Relaxed structures from a DFT study of these cases:
- a C vacancy with 3 N in place of 3 Si beside it near the interface of SiO2 on the polar faces of 4H-SiC
- a C vacancy near the interface of SiO2 on the polar faces of 4H-SiC

They can include metastable forms and reference structures, such as a clean host or a free molecule. Learned potentials proposed many of the starting structures, and made any amorphous part.

A periodic cell (C90H8N3O63Si117, charge -4, net moment 1 μB), relaxed in r2SCAN:
281
Lattice="11.0972 0 0 -0.4268 11.089 0 -0.8096 0.6209 25.9901" pbc="T T T"
C 4.055 4.668 0.486
C 4.937 1.663 0.629
C 3.167 7.666 0.622
C 7.966 1.084 0.727
C 1.887 2.415 0.743
C 0.975 5.333 0.733
C 6.163 6.9 0.684
C 8.283 9.063 0.693
C 10.853 0.141 0.751
C 10.011 3.096 0.765
C 7.031 3.933 0.763
C 9.188 6.108 0.806
C 0.187 8.324 0.806
C 5.304 9.85 0.776
C 2.314 10.601 0.758
Si 3.625 2.929 1.226
Si 2.76 5.889 1.185
Si 6.594 2.215 1.344
Si 5.732 5.17 1.294
Si 4.881 8.12 1.341
Si 7.038 10.354 1.281
Si 1.451 0.705 1.394
Si 0.605 3.6 1.392
Si 8.738 4.359 1.379
Si -0.221 6.622 1.449
Si 7.856 7.36 1.358
Si 1.895 8.857 1.358
Si 9.986 9.537 1.389
Si 4.035 11.079 1.363
Si 9.651 1.402 1.492
C 3.608 2.929 3.144
C 2.752 5.878 3.127
C 6.593 2.189 3.212
C 8.742 4.397 3.244
C 5.727 5.16 3.177
C 7.879 7.351 3.233
C 4.875 8.112 3.213
C 1.908 8.839 3.242
C 7.039 10.335 3.182
C 4.034 11.07 3.231
C 1.475 0.695 3.267
C 9.608 1.419 3.318
C 0.618 3.642 3.258
C -0.219 6.611 3.294
C 10.006 9.556 3.268
Si 6.177 0.455 3.845
Si 5.298 3.433 3.805
Si 2.333 4.162 3.831
Si 4.445 6.384 3.829
Si 6.588 8.6 3.839
Si 3.187 1.207 3.872
Si 0.217 1.926 3.919
Si 8.311 2.665 3.868
Si 10.455 4.878 3.901
Si 7.438 5.624 3.863
Si 1.5 7.103 3.875
Si 9.583 7.837 3.907
Si 3.61 9.344 3.886
Si 0.627 10.062 3.91
Si 8.723 10.789 3.901
C 6.176 0.442 5.716
C 8.322 2.669 5.72
C 5.287 3.439 5.669
C 2.343 4.157 5.734
C 4.446 6.388 5.73
C 6.587 8.579 5.731
C 3.195 1.201 5.772
C 0.221 1.921 5.802
C 10.456 4.88 5.772
C 7.439 5.621 5.75
C 1.497 7.11 5.773
C 9.583 7.837 5.788
C 3.613 9.341 5.775
C 0.626 10.062 5.809
C 8.728 10.78 5.777
Si 6.57 2.208 6.26
Si 9.59 1.428 6.381
Si 3.625 2.926 6.4
Si 0.651 3.654 6.413
Si 8.739 4.385 6.379
Si 5.707 5.142 6.369
Si 2.767 5.869 6.414
Si -0.214 6.607 6.402
Si 7.859 7.348 6.396
Si 4.886 8.105 6.413
Si 1.921 8.838 6.436
Si 10.007 9.563 6.435
Si 7.008 10.291 6.388
Si 4.061 11.068 6.423
Si 1.505 0.702 6.459
C 6.563 2.254 8.034
C 9.582 1.415 8.249
C 8.761 4.383 8.232
C 5.688 5.147 8.234
C 3.636 2.91 8.274
C 0.661 3.642 8.297
C 2.763 5.859 8.316
C -0.211 6.616 8.275
C 7.854 7.353 8.271
C 4.893 8.115 8.317
C 1.928 8.845 8.334
C 10.009 9.567 8.321
C 7.012 10.3 8.262
C 4.079 11.075 8.307
C 1.515 0.702 8.376
Si 7.775 1.035 8.681
Si 6.997 3.907 8.83
Si 10.032 3.12 8.882
Si 1.05 5.369 8.941
Si 9.155 6.121 8.87
Si 6.145 6.835 8.933
Si 0.205 8.337 8.938
Si 8.273 9.084 8.939
Si -0.232 0.215 8.953
Si 5.02 1.725 8.998
Si 1.988 2.452 8.991
Si 4.026 4.578 8.972
Si 3.2 7.582 8.957
Si 5.307 9.868 9.013
Si 2.429 10.571 9.003
N 7.239 1.241 10.225
C 7.005 4.02 10.58
C 10.054 3.082 10.743
C 9.172 6.117 10.718
C 1.028 5.359 10.847
C 6.102 6.816 10.828
C 0.194 8.325 10.825
C 8.244 9.034 10.846
C -0.575 11.303 10.844
C 3.924 4.47 10.948
C 3.179 7.539 10.86
C 2.066 2.539 10.957
C 5.152 9.836 10.997
C 2.556 10.505 10.953
Si 8.66 4.318 11.12
C 7.953 0.789 11.232
Si 1.619 0.715 11.443
Si 5.763 4.971 11.403
Si -0.273 6.576 11.419
Si 7.849 7.256 11.418
Si 10.003 9.567 11.433
Si 0.597 3.637 11.49
Si 2.737 5.817 11.491
Si 4.874 8.04 11.518
Si 1.916 8.79 11.46
Si 9.64 1.442 11.593
N 3.382 3.121 11.603
Si 6.942 10.211 11.645
N 3.982 10.687 11.628
C 8.713 4.277 12.857
C 3.539 2.942 13.195
C 4.019 10.891 13.19
C 1.476 0.664 13.279
C 5.811 5.035 13.306
C -0.299 6.514 13.319
C 7.888 7.229 13.331
C 1.867 8.761 13.331
C 10.012 9.543 13.315
C 0.549 3.623 13.442
C 2.759 5.845 13.394
C 4.906 7.999 13.463
C 7.014 10.171 13.499
C 9.621 1.426 13.563
C 6.637 2.096 13.737
Si 3.201 1.134 13.771
Si 7.627 5.386 13.828
Si 8.295 2.817 13.932
Si 5.343 3.322 13.881
Si 10.159 4.768 13.875
Si 4.538 6.244 13.938
Si 1.396 7.044 13.922
Si 9.585 7.783 13.869
Si 0.628 10.032 13.893
Si 6.155 0.389 13.962
Si 0.249 1.874 14.038
Si 2.243 4.169 14.017
Si 3.553 9.173 14.038
Si 8.722 10.748 14.01
Si 6.647 8.446 14.061
C 8.737 4.427 15.188
O 3.076 1.045 15.447
H 1.229 7.12 15.37
O 5.149 3.577 15.549
O 9.565 7.91 15.515
O 0.743 10.229 15.545
O 4.721 6.162 15.595
O 5.398 11.205 15.589
O 0.546 1.686 15.707
O 2.026 4.426 15.677
O 6.997 8.433 15.713
O 3.312 8.892 15.685
O 8.739 10.461 15.653
Si 1.678 0.567 16.158
Si 8.493 8.939 16.17
H 8.741 4.526 16.27
Si 5.077 4.861 16.495
H 10.393 1.625 17.032
Si 6.12 0.595 17.077
Si 2.354 5.09 17.111
Si 3.058 8.177 17.115
O 7.36 1.637 17.246
O 2.36 6.707 17.151
O 3.838 4.602 17.524
O 6.244 5.158 17.595
O 4.817 1.341 17.732
O 8.768 8.895 17.747
O 4.509 8.075 17.835
O 1.378 11.498 17.778
O 9.958 1.432 17.88
O 6.033 10.324 17.926
O 2.088 9.047 18.093
Si 8.535 2.039 18.283
O 1.443 4.502 18.331
O 8.664 3.663 18.449
O 8.922 6.388 18.668
Si 5.553 8.969 18.664
Si 8.39 7.9 18.943
Si 1.501 10.312 18.9
Si 4.539 2.118 19.12
O 6.779 7.995 19.092
Si 5.855 4.935 19.184
O 2.987 2.54 19.302
O 5.485 3.377 19.382
Si 8.665 4.964 19.413
Si 1.866 3.638 19.644
O 0.054 10.049 19.584
O 8.125 1.379 19.714
H 4.833 5.838 19.702
O 4.827 9.444 20.026
O 7.201 5.127 20.079
O 0.529 2.902 20.202
O 2.494 10.616 20.176
O 4.97 1.076 20.274
O 9.112 8.474 20.265
O 9.775 4.763 20.569
Si 4.049 10.688 20.678
Si -0.991 9.65 20.756
O 2.402 4.602 20.868
Si 8.631 1.098 21.216
O 9.202 10.905 21.242
Si -0.539 3.526 21.263
O 9.502 2.391 21.685
O 1.041 6.664 21.737
O -0.173 9.027 22.012
O 7.316 0.888 22.156
Si 1.623 5.206 22.165
O 4.503 10.627 22.233
O 0.367 4.183 22.46
Si 0.221 7.645 22.738
Si 5.599 11.516 23.058
O 9.977 6.835 23.192
O 2.505 5.46 23.494
O 5.189 1.581 23.78
O 1.184 7.934 24.005
O 8.853 4.504 24.073
O 4.157 3.731 24.214
O 9.758 2.072 24.308
O 5.046 6.047 24.273
O 3.939 8.249 24.262
O 6.67 8.289 24.258
O 2.361 10.158 24.321
O 8.701 10.422 24.307
O 6.16 10.689 24.307
O -0.005 11.287 24.319
O 2.616 1.626 24.352
Si 9.598 5.921 24.475
Si 3.672 5.194 24.61
Si 4.078 2.233 24.749
Si 5.314 7.557 24.821
Si 2.443 8.609 24.777
Si 7.32 9.706 24.843
Si 1.49 11.366 24.916
Si 9.628 11.667 24.893
Si 8.792 3.17 25.043
O 7.433 2.2 25.298
O -0.085 5.72 25.278
O 8.555 6.817 25.339
H 0.984 3.042 25.64
H 6.257 4.54 25.659
H -0.642 8.9 25.701
H 4.459 10.484 25.675

A periodic cell (C90H8N3O63Si117, charge -4, net moment 1 μB), relaxed in r2SCAN:
281
Lattice="11.0972 0 0 -0.4268 11.089 0 -0.8096 0.6209 25.9901" pbc="T T T"
C 4.066 4.669 0.49
C 4.947 1.666 0.633
C 3.178 7.668 0.619
C 10.863 0.145 0.746
C 7.975 1.082 0.728
C 1.903 2.417 0.74
C 0.983 5.333 0.721
C 6.168 6.899 0.686
C 8.287 9.068 0.685
C 10.021 3.094 0.761
C 7.039 3.93 0.759
C 9.194 6.107 0.801
C 0.198 8.329 0.798
C 5.315 9.852 0.776
C 2.328 10.603 0.753
Si 3.641 2.93 1.231
Si 2.77 5.891 1.176
Si 6.604 2.214 1.345
Si 5.741 5.166 1.293
Si 7.862 7.363 1.349
Si 4.891 8.123 1.341
Si 7.046 10.356 1.284
Si 1.463 0.706 1.384
Si 0.616 3.601 1.379
Si 8.746 4.356 1.372
Si -0.213 6.625 1.432
Si 1.908 8.861 1.35
Si 9.994 9.54 1.377
Si 4.047 11.081 1.363
Si 9.659 1.402 1.491
C 3.63 2.929 3.149
C 2.766 5.88 3.116
C 6.608 2.184 3.216
C 0.631 3.643 3.243
C 8.751 4.391 3.237
C 5.742 5.154 3.181
C 7.889 7.355 3.225
C 4.887 8.116 3.219
C 1.926 8.843 3.234
C 7.047 10.339 3.19
C 4.052 11.072 3.234
C 1.489 0.695 3.256
C 9.616 1.419 3.317
C -0.207 6.614 3.275
C 10.014 9.559 3.257
Si 5.326 3.422 3.819
Si 2.35 4.161 3.812
Si 7.455 5.627 3.848
Si 4.461 6.384 3.821
Si 6.601 8.606 3.84
Si 6.189 0.461 3.863
Si 3.201 1.206 3.865
Si 0.228 1.925 3.901
Si 8.317 2.66 3.877
Si 10.465 4.88 3.876
Si 1.512 7.108 3.854
Si 9.595 7.838 3.889
Si 3.626 9.353 3.894
Si 0.638 10.06 3.89
Si 8.732 10.789 3.9
C 6.187 0.451 5.748
C 8.328 2.663 5.739
C 5.333 3.418 5.699
C 2.364 4.158 5.704
C 10.468 4.884 5.742
C 7.464 5.625 5.73
C 4.47 6.384 5.723
C 1.51 7.117 5.744
C 6.603 8.591 5.74
C 3.208 1.202 5.76
C 0.233 1.918 5.777
C 9.597 7.836 5.769
C 3.632 9.358 5.8
C 0.637 10.055 5.782
C 8.735 10.78 5.779
Si 1.514 0.691 6.424
Si 9.606 1.426 6.376
Si 6.605 2.182 6.354
Si 3.646 2.928 6.374
Si 0.664 3.658 6.362
Si 8.759 4.388 6.357
Si 5.747 5.138 6.35
Si 2.775 5.875 6.373
Si -0.199 6.607 6.376
Si 7.877 7.352 6.377
Si 4.901 8.104 6.408
Si 1.93 8.838 6.426
Si 10.022 9.56 6.414
Si 7.017 10.307 6.413
Si 4.07 11.102 6.466
C 9.614 1.415 8.232
C 6.615 2.181 8.187
C 3.655 2.929 8.225
C 0.671 3.655 8.224
C 8.781 4.388 8.218
C 5.747 5.137 8.216
C -0.195 6.61 8.248
C 7.869 7.352 8.249
C 1.524 0.68 8.315
C 2.765 5.876 8.252
C 4.9 8.102 8.309
C 1.937 8.84 8.322
C 10.018 9.56 8.291
C 7.003 10.306 8.301
C 4.084 11.139 8.395
Si 10.081 3.123 8.845
Si 7.041 3.877 8.78
Si 9.176 6.127 8.838
Si 7.884 0.971 8.874
Si 1.968 2.439 8.883
Si 4.035 4.624 8.875
Si 1.073 5.36 8.908
Si 6.166 6.825 8.917
Si 3.2 7.567 8.945
Si 0.211 8.328 8.918
Si 8.285 9.078 8.918
Si -0.632 11.295 8.921
Si 5.279 9.847 9.01
Si 2.42 10.565 9.005
Si 4.974 1.844 9.195
C 6.995 3.588 10.631
C 10.135 3.083 10.706
C 9.134 6.077 10.684
C 7.751 1.093 10.766
C 2.154 2.481 10.772
C 3.963 4.339 10.778
C 1.053 5.331 10.812
C 6.134 6.691 10.806
C 3.193 7.465 10.844
C 0.175 8.29 10.796
C 8.214 9.09 10.801
C -0.609 11.299 10.804
N 6.597 2.129 10.914
C 2.534 10.458 10.94
N 3.647 2.842 10.975
C 5.128 9.81 10.964
Si 8.726 4.255 11.12
Si 1.643 0.714 11.437
Si 5.731 4.822 11.446
Si -0.267 6.532 11.403
Si 7.841 7.263 11.398
Si 9.994 9.561 11.398
Si 9.566 1.458 11.469
Si 0.715 3.598 11.469
Si 2.778 5.702 11.483
Si 4.884 7.978 11.5
Si 1.914 8.736 11.454
Si 6.901 10.395 11.47
N 3.958 10.656 11.611
C 8.724 4.259 12.844
C 4.017 10.897 13.2
C 1.509 0.659 13.274
C 5.804 4.976 13.339
C -0.288 6.497 13.293
C 7.893 7.233 13.283
C 1.867 8.738 13.312
C 10.002 9.533 13.259
C 7.019 10.262 13.336
C 9.603 1.429 13.44
C 0.6 3.594 13.415
C 2.782 5.783 13.39
C 4.913 7.989 13.418
Si 10.203 4.741 13.847
Si 7.634 5.375 13.811
Si 9.59 7.777 13.835
C 6.662 2.111 13.903
Si 4.547 6.226 13.937
Si 1.425 7.005 13.902
Si 6.65 8.498 13.942
Si 0.609 10.01 13.866
Si 8.717 10.766 13.927
Si 6.155 0.413 13.958
Si 3.219 1.137 13.965
Si 0.255 1.85 13.973
Si 8.308 2.81 13.959
C 3.602 2.889 14.038
Si 3.555 9.177 14.015
Si 5.363 3.32 14.219
Si 2.29 4.103 14.158
C 8.793 4.438 15.162
H 1.248 7.111 15.345
O 9.53 7.917 15.477
O 0.542 10.128 15.528
O 3.014 0.616 15.562
O 0.506 1.624 15.648
O 4.702 6.219 15.597
O 6.973 8.518 15.59
O 3.308 8.862 15.648
O 8.712 10.488 15.573
O 5.409 11.142 15.576
O 1.779 4.59 15.724
O 5.713 3.802 15.824
Si 8.464 8.97 16.106
Si 1.538 0.43 16.174
H 8.802 4.55 16.244
Si 5.132 5.036 16.622
Si 6.11 0.609 17.048
H 10.38 1.742 17.019
Si 2.295 5.153 17.129
Si 3.058 8.219 17.108
O 7.373 1.615 17.228
O 2.34 6.77 17.209
O 3.787 4.605 17.436
O 4.82 1.409 17.672
O 8.685 8.901 17.695
O 6.107 5.516 17.835
O 4.51 8.111 17.821
O 1.174 11.488 17.803
O 9.964 1.584 17.882
O 5.994 10.367 17.951
O 2.125 9.133 18.084
Si 8.5 2.091 18.274
O 1.439 4.577 18.397
O 8.519 3.719 18.463
O 8.843 6.416 18.687
Si 5.511 9.016 18.683
Si 8.334 7.939 18.931
Si 1.46 10.338 18.916
Si 4.543 2.178 19.063
O 6.737 8.067 19.152
O 2.987 2.573 19.271
O 5.474 3.449 19.343
Si 5.799 5.034 19.366
Si 8.602 4.999 19.448
O 0.042 9.998 19.618
O 8.13 1.401 19.706
Si 1.872 3.661 19.66
H 4.747 5.808 20.021
O 4.745 9.478 20.027
O 4.976 1.122 20.211
O 0.542 2.913 20.222
O 7.181 5.167 20.217
O 9.073 8.505 20.249
O 2.448 10.708 20.18
O 9.773 4.772 20.539
Si 4.012 10.76 20.653
Si 10.075 9.652 20.774
O 2.418 4.591 20.911
Si 8.629 1.124 21.206
Si -0.543 3.547 21.254
O 9.195 10.926 21.253
O 9.495 2.417 21.685
O 1.05 6.68 21.744
O -0.222 9.025 22.042
O 7.313 0.918 22.15
Si 1.619 5.217 22.179
O 4.47 10.709 22.211
O 0.345 4.213 22.464
Si 0.212 7.646 22.743
Si 5.598 11.542 23.044
O 9.975 6.821 23.188
O 2.491 5.476 23.517
O 5.219 1.603 23.808
O 1.174 7.943 24.014
O 8.846 4.497 24.074
O 4.144 3.735 24.214
O 2.629 1.624 24.35
O 9.772 2.073 24.304
O 5.05 6.043 24.277
O 3.944 8.245 24.258
O 6.678 8.283 24.263
O 2.374 10.158 24.317
O 8.702 10.428 24.305
O 6.154 10.675 24.272
O 0.005 11.282 24.32
Si 9.599 5.91 24.469
Si 3.67 5.199 24.612
Si 4.086 2.239 24.753
Si 5.318 7.555 24.819
Si 2.448 8.608 24.771
Si 7.318 9.712 24.831
Si 1.503 11.365 24.91
Si 9.637 11.668 24.886
Si 8.801 3.163 25.039
O 7.449 2.186 25.301
O -0.081 5.711 25.27
O 8.56 6.81 25.335
H 1.011 3.046 25.636
H 6.26 4.534 25.655
H -0.626 8.909 25.692
H 4.473 10.487 25.674

A periodic cell (C90H8N3O63Si117, charge -3), relaxed in r2SCAN:
281
Lattice="11.0972 0 0 -0.4268 11.089 0 -0.8096 0.6209 25.9901" pbc="T T T"
C 4.063 4.649 0.499
C 4.942 1.647 0.642
C 3.172 7.645 0.62
C 7.969 1.061 0.734
C 0.98 5.32 0.733
C 6.163 6.879 0.695
C 8.282 9.045 0.697
C 10.858 0.128 0.759
C 1.892 2.398 0.755
C 10.02 3.072 0.781
C 7.039 3.91 0.773
C 9.191 6.088 0.813
C 0.189 8.307 0.804
C 5.312 9.833 0.781
C 2.322 10.579 0.756
Si 3.631 2.911 1.244
Si 2.764 5.872 1.184
Si 5.742 5.147 1.302
Si 4.883 8.102 1.341
Si 7.042 10.339 1.283
Si 1.467 0.68 1.39
Si 6.605 2.194 1.352
Si 0.614 3.594 1.393
Si 8.744 4.339 1.395
Si -0.218 6.604 1.449
Si 7.86 7.339 1.36
Si 1.9 8.838 1.353
Si 9.989 9.518 1.391
Si 4.039 11.058 1.372
Si 9.643 1.382 1.502
C 2.762 5.865 3.126
C 6.606 2.167 3.226
C 3.628 2.915 3.159
C 5.736 5.13 3.193
C 7.884 7.337 3.237
C 4.888 8.088 3.216
C 1.911 8.822 3.234
C 7.045 10.326 3.19
C 4.042 11.049 3.239
C 1.48 0.682 3.261
C 9.617 1.403 3.329
C 0.629 3.622 3.258
C 8.748 4.379 3.259
C -0.21 6.59 3.295
C 10.01 9.539 3.267
Si 2.346 4.149 3.835
Si 4.457 6.359 3.843
Si 6.179 0.443 3.869
Si 3.196 1.193 3.871
Si 0.227 1.91 3.937
Si 8.314 2.651 3.894
Si 5.319 3.403 3.851
Si 10.463 4.859 3.907
Si 7.444 5.61 3.871
Si 1.509 7.089 3.878
Si 9.591 7.821 3.906
Si 6.596 8.586 3.855
Si 3.615 9.316 3.882
Si 0.631 10.044 3.906
Si 8.733 10.769 3.915
C 6.181 0.431 5.74
C 5.325 3.395 5.731
C 2.354 4.145 5.724
C 4.463 6.357 5.742
C 6.595 8.575 5.745
C 3.198 1.185 5.76
C 0.228 1.909 5.805
C 8.32 2.648 5.751
C 10.464 4.864 5.774
C 7.448 5.607 5.758
C 1.506 7.091 5.771
C 9.591 7.822 5.783
C 3.615 9.31 5.756
C 0.634 10.049 5.8
C 8.727 10.77 5.79
Si 9.598 1.419 6.399
Si 6.598 2.151 6.382
Si 3.634 2.905 6.407
Si 0.668 3.642 6.41
Si 8.747 4.37 6.383
Si 5.729 5.112 6.392
Si 2.777 5.848 6.415
Si -0.204 6.593 6.397
Si 7.866 7.34 6.39
Si 4.89 8.085 6.408
Si 1.926 8.82 6.43
Si 10.016 9.551 6.426
Si 7.006 10.296 6.422
Si 4.057 11.045 6.412
Si 1.515 0.69 6.452
C 6.625 2.145 8.205
C 8.764 4.378 8.242
C 9.615 1.417 8.253
C 3.644 2.898 8.258
C 0.685 3.639 8.29
C 5.725 5.107 8.275
C 2.781 5.84 8.316
C -0.203 6.605 8.266
C 7.861 7.351 8.262
C 4.896 8.084 8.308
C 1.928 8.828 8.323
C 10.013 9.563 8.301
C 6.999 10.304 8.31
C 4.062 11.039 8.259
C 1.531 0.694 8.364
Si 7.022 3.84 8.826
Si 9.165 6.128 8.85
Si 7.888 0.965 8.908
Si 10.069 3.128 8.869
Si 1.066 5.364 8.938
Si 6.158 6.819 8.921
Si 3.198 7.568 8.95
Si 0.205 8.332 8.924
Si 8.278 9.084 8.928
Si -0.632 11.3 8.93
Si 2.01 2.445 8.995
Si 4.032 4.549 8.984
Si 5.268 9.842 8.983
Si 2.434 10.56 8.991
Si 4.941 1.674 9.08
C 10.09 3.126 10.729
C 7.039 3.641 10.675
C 9.138 6.133 10.699
C 7.816 1.14 10.807
C 1.04 5.378 10.841
C 6.132 6.734 10.812
C 3.184 7.545 10.846
C 0.171 8.333 10.806
C 8.214 9.132 10.814
C -0.595 11.329 10.81
C 2.537 10.509 10.935
C 2.07 2.554 10.963
C 3.938 4.447 10.966
C 5.134 9.856 10.955
N 6.822 2.217 11.094
Si 8.722 4.33 11.14
Si 1.607 0.731 11.425
Si 5.768 4.897 11.444
Si -0.279 6.587 11.409
Si 7.839 7.313 11.404
Si 1.903 8.794 11.447
Si 9.989 9.601 11.409
Si 9.584 1.472 11.483
Si 0.619 3.662 11.494
Si 2.751 5.827 11.496
Si 4.884 8.033 11.494
Si 6.909 10.453 11.47
N 3.358 3.146 11.638
N 3.942 10.617 11.629
C 8.698 4.315 12.869
C 3.525 2.965 13.216
C 4 10.916 13.172
C 1.453 0.686 13.253
C 5.806 5.05 13.33
C -0.313 6.546 13.302
C 7.878 7.284 13.295
C 1.853 8.785 13.311
C 9.996 9.583 13.282
C 7.001 10.304 13.347
C 0.542 3.658 13.437
C 2.759 5.872 13.396
C 4.906 8.039 13.42
C 9.575 1.482 13.462
Si 3.175 1.156 13.76
Si 7.622 5.44 13.834
Si 9.574 7.83 13.844
C 6.621 2.152 13.917
Si 10.156 4.805 13.878
Si 4.537 6.29 13.938
Si 1.385 7.074 13.909
Si 0.61 10.056 13.872
Si 8.701 10.812 13.935
Si 6.133 0.44 13.966
Si 0.214 1.901 13.984
Si 8.277 2.862 13.963
Si 5.315 3.356 13.966
Si 2.233 4.198 14.037
Si 6.641 8.547 13.955
Si 3.541 9.205 14.016
C 8.744 4.489 15.194
O 3.035 1.069 15.431
H 1.2 7.147 15.353
O 9.531 7.966 15.485
O 0.717 10.247 15.523
O 5.053 3.661 15.601
O 4.723 6.246 15.592
O 6.968 8.561 15.601
O 8.713 10.531 15.581
O 5.381 11.16 15.574
O 0.484 1.691 15.653
O 2.005 4.465 15.691
O 3.298 8.906 15.656
Si 1.63 0.594 16.134
Si 8.46 9.014 16.115
H 8.752 4.602 16.274
Si 5.039 4.961 16.528
H 10.351 1.644 17.009
Si 6.098 0.593 17.057
Si 2.309 5.15 17.125
O 2.289 6.767 17.136
Si 3.029 8.218 17.098
O 7.335 1.637 17.24
O 3.804 4.727 17.561
O 6.222 5.239 17.61
O 4.793 1.347 17.699
O 8.699 8.933 17.697
O 1.748 0.457 17.756
O 4.474 8.091 17.825
O 9.932 1.453 17.863
O 6.005 10.331 17.92
O 2.078 9.115 18.065
Si 8.508 2.057 18.271
O 1.411 4.539 18.34
O 8.635 3.684 18.426
O 8.899 6.415 18.641
Si 5.52 8.981 18.659
Si 8.359 7.929 18.902
Si 1.478 10.366 18.882
Si 4.535 2.14 19.084
O 6.748 8.007 19.078
Si 5.85 4.966 19.198
O 2.986 2.574 19.266
O 5.488 3.398 19.329
Si 8.658 4.987 19.389
Si 1.86 3.658 19.635
O 0.042 10.078 19.579
O 8.115 1.401 19.711
H 4.83 5.845 19.758
O 4.794 9.462 20.02
O 7.204 5.142 20.082
O 4.972 1.106 20.245
O 0.533 2.908 20.199
O 9.089 8.512 20.216
O 2.477 10.674 20.153
O 9.782 4.778 20.533
Si 10.088 9.669 20.738
Si 4.033 10.726 20.655
O 2.401 4.608 20.87
Si 8.626 1.12 21.208
Si -0.544 3.542 21.244
O 9.195 10.924 21.245
O 9.493 2.416 21.682
O 1.045 6.675 21.739
O -0.207 9.02 21.997
O 7.315 0.906 22.159
Si 1.619 5.213 22.162
O 4.483 10.667 22.216
O 0.353 4.201 22.452
Si 0.207 7.648 22.728
Si 5.599 11.517 23.047
O 9.975 6.821 23.197
O 2.499 5.46 23.501
O 5.211 1.574 23.814
O 1.165 7.944 24.004
O 8.848 4.486 24.097
O 4.14 3.716 24.224
O 9.773 2.058 24.313
O 5.051 6.021 24.288
O 3.94 8.22 24.264
O 6.676 8.263 24.275
O 2.382 10.144 24.328
O 8.705 10.405 24.326
O 6.159 10.659 24.282
O 0.001 11.262 24.326
O 2.624 1.608 24.364
Si 9.602 5.905 24.476
Si 3.667 5.182 24.61
Si 4.084 2.219 24.757
Si 5.316 7.534 24.825
Si 2.443 8.59 24.768
Si 7.317 9.69 24.839
Si 1.499 11.346 24.913
Si 9.635 11.65 24.893
Si 8.807 3.147 25.052
O 7.453 2.164 25.317
O -0.081 5.703 25.283
O 8.557 6.792 25.349
H 0.999 3.03 25.651
H 6.261 4.519 25.669
H -0.645 8.881 25.7
H 4.47 10.468 25.679
